Relaxed surfaces of YOAgTe (P4/nmm)

Miller indices refer to the conventional cell with roughly a = 4.0 Å, c = 9.5 Å. A slab's termination, or an adsorbate's site, needn't be the most stable one. Unless it was free, the lattice is the bulk crystal's, which may come from another functional.

A (001) slab (8 Ag, 8 O, 8 Te and 8 Y atoms), relaxed in r2SCAN with the first 16 atoms held:
32
Lattice="5.7132 0 0 0 5.7132 0 0 0 35.3238" pbc="T T F"
Te 1.428 0 13.462
Te 4.285 2.857 13.462
Ag 0 1.428 15.562
Ag 2.857 1.428 15.562
Ag 0 4.285 15.562
Ag 2.857 4.285 15.562
Te 4.285 0 17.662
Te 1.428 2.857 17.662
Y 1.428 0 19.521
Y 4.285 2.857 19.521
O 0 1.428 20.568
O 2.857 1.428 20.568
O 0 4.285 20.568
O 2.857 4.285 20.568
Y 4.285 0 21.615
Y 1.428 2.857 21.615
Te 4.285 0 7.748
Y 1.428 0 9.546
Y 4.285 2.857 9.546
O 0.042 1.47 10.562
O 2.815 1.47 10.562
O 0.042 4.243 10.562
O 2.815 4.243 10.562
Y 4.285 0 11.499
Y 1.428 2.857 11.688
Te 1.428 0 23.484
Te 4.285 2.857 23.484
Ag 0.02 1.448 25.6
Ag 2.837 1.448 25.6
Ag 0.02 4.265 25.6
Ag 2.837 4.265 25.6
Te 1.428 2.857 27.568

A (102) slab (8 Ag, 8 O, 8 Te and 8 Y atoms), relaxed in r2SCAN:
32
Lattice="4.0398 0 0 0 12.8654 0 0 0 26.3033" pbc="T T F"
Te 3.03 0.341 7.613
O 3.03 9.665 7.936
Ag 3.03 3.241 7.951
Y 1.01 10.481 8.533
Te 1.01 5.114 8.652
Y 3.03 7.668 8.84
Ag 1.01 1.699 9.034
O 1.01 8.449 9.447
Ag 3.03 0.587 10.551
O 3.03 7.22 11.007
Te 3.03 10.694 11.151
Y 3.03 5.086 11.69
Y 1.01 7.992 11.69
Te 1.01 2.41 11.868
Ag 1.01 12.435 12.34
O 1.01 5.872 12.402
O 3.03 4.637 13.901
Ag 3.03 10.939 13.963
Te 3.03 8.098 14.436
Y 3.03 2.516 14.613
Y 1.01 5.422 14.613
Te 1.01 12.68 15.153
O 1.01 3.288 15.296
Ag 1.01 9.921 15.753
O 3.03 2.06 16.856
Ag 3.03 8.81 17.269
Y 1.01 2.841 17.464
Te 3.03 5.395 17.652
Y 3.03 0.028 17.771
O 1.01 0.844 18.368
Ag 1.01 7.267 18.352
Te 1.01 10.168 18.691

A (001) slab (4 Ag, 4 O, 4 Te and 4 Y atoms), relaxed in r2SCAN with the first 7 atoms held:
16
Lattice="4.0398 0 0 0 4.0398 0 0 0 33.4649" pbc="T T F"
Ag 3.03 1.01 13.703
Ag 1.01 3.03 13.703
Te 3.03 3.03 15.803
Y 1.01 1.01 17.662
O 3.03 1.01 18.709
O 1.01 3.03 18.709
Y 3.03 3.03 19.756
Y 1.01 1.01 7.733
O 3.03 1.01 8.658
O 1.01 3.03 8.658
Y 3.03 3.03 9.77
Te 1.01 1.01 11.552
Te 1.01 1.01 21.59
Ag 3.03 1.01 23.773
Ag 1.01 3.03 23.773
Te 3.03 3.03 25.711

A (103) slab (8 Ag, 8 O, 8 Te and 8 Y atoms), relaxed in r2SCAN with the first 16 atoms held:
32
Lattice="4.0398 0 0 0 15.7201 0 0 0 24.3052" pbc="T T F"
O 3.03 5.598 10.223
Ag 1.01 13.458 10.223
Te 1.01 0.633 10.555
Y 3.03 3.374 10.702
Y 1.01 6.265 11.03
Te 3.03 9.006 11.177
O 1.01 4.041 11.509
Ag 3.03 11.901 11.509
O 3.03 2.483 12.796
Ag 1.01 10.343 12.796
Te 1.01 13.238 13.128
Y 3.03 0.259 13.275
Y 1.01 3.15 13.603
Te 3.03 5.891 13.75
O 1.01 0.926 14.082
Ag 3.03 8.786 14.082
Te 1.01 4.396 6.958
O 3.03 8.693 7.799
Y 3.03 6.512 8.188
Ag 1.01 2.273 8.43
Te 3.03 12.195 8.538
Y 1.01 9.332 8.564
O 1.01 7.179 9.021
Ag 3.03 14.925 9.015
Ag 1.01 7.319 15.291
O 3.03 15.065 15.284
Y 3.03 12.912 15.741
Te 1.01 10.049 15.767
Ag 3.03 4.251 15.876
Y 1.01 0.012 16.117
O 1.01 13.551 16.506
Te 3.03 2.128 17.348

A (101) slab (6 Ag, 6 O, 6 Te and 6 Y atoms), relaxed in r2SCAN with the first 8 atoms held:
24
Lattice="4.0398 0 0 0 10.7962 0 0 0 25.4495" pbc="T T F"
Y 3.03 5.668 11.396
Ag 3.03 1.241 11.788
O 1.01 6.639 11.788
Te 1.01 3.188 12.574
Te 3.03 9.334 12.876
Ag 1.01 0.485 13.661
O 3.03 5.883 13.661
Y 1.01 6.854 14.053
Y 3.03 7.16 7.995
O 1.01 7.973 8.182
Ag 3.03 2.775 8.382
Te 1.01 4.715 8.51
Te 3.03 0.051 8.956
Ag 1.01 1.73 9.988
O 3.03 7.464 10.066
Y 1.01 8.491 10.37
Y 3.03 4.032 15.08
O 1.01 5.059 15.384
Ag 3.03 10.793 15.462
Te 1.01 1.675 16.494
Te 3.03 7.808 16.94
Ag 1.01 9.747 17.067
O 3.03 4.55 17.268
Y 1.01 5.362 17.454
